Relaxed surfaces of NaNiVO4 (R-3)

Miller indices refer to the conventional cell with roughly a = 5.0 Å, c = 26.0 Å. A slab's termination, or an adsorbate's site, needn't be the most stable one. Unless it was free, the lattice is the bulk crystal's, which may come from another functional.

A (0001) slab (4 Na, 4 Ni, 16 O and 4 V atoms), relaxed in r2SCAN:
28
Lattice="4.9746 0 0 -2.4873 4.3081 0 0 0 30.2994" pbc="T T F"
O 0 0 7.418
Na 2.487 1.436 7.796
V 0 0 9.071
O 3.315 0.041 9.612
O 0.865 1.417 9.612
O 3.282 2.85 9.612
Ni 0 2.872 10.736
Ni 2.487 1.436 10.856
O -0.791 1.45 11.972
O 1.627 2.898 11.972
O -0.836 4.268 11.972
V 0 0 12.52
Na 0 2.872 13.871
O 0 0 14.183
O 0 2.872 16.116
Na 0 0 16.428
V 0 2.872 17.779
O 0.791 1.422 18.328
O -1.651 2.912 18.328
O 0.86 4.282 18.328
Ni 2.487 1.436 19.443
Ni 0 0 19.563
O 1.692 0.022 20.687
O 4.109 1.455 20.687
O 1.66 2.831 20.687
V 0 2.872 21.228
Na 2.487 1.436 22.503
O 0 2.872 22.881
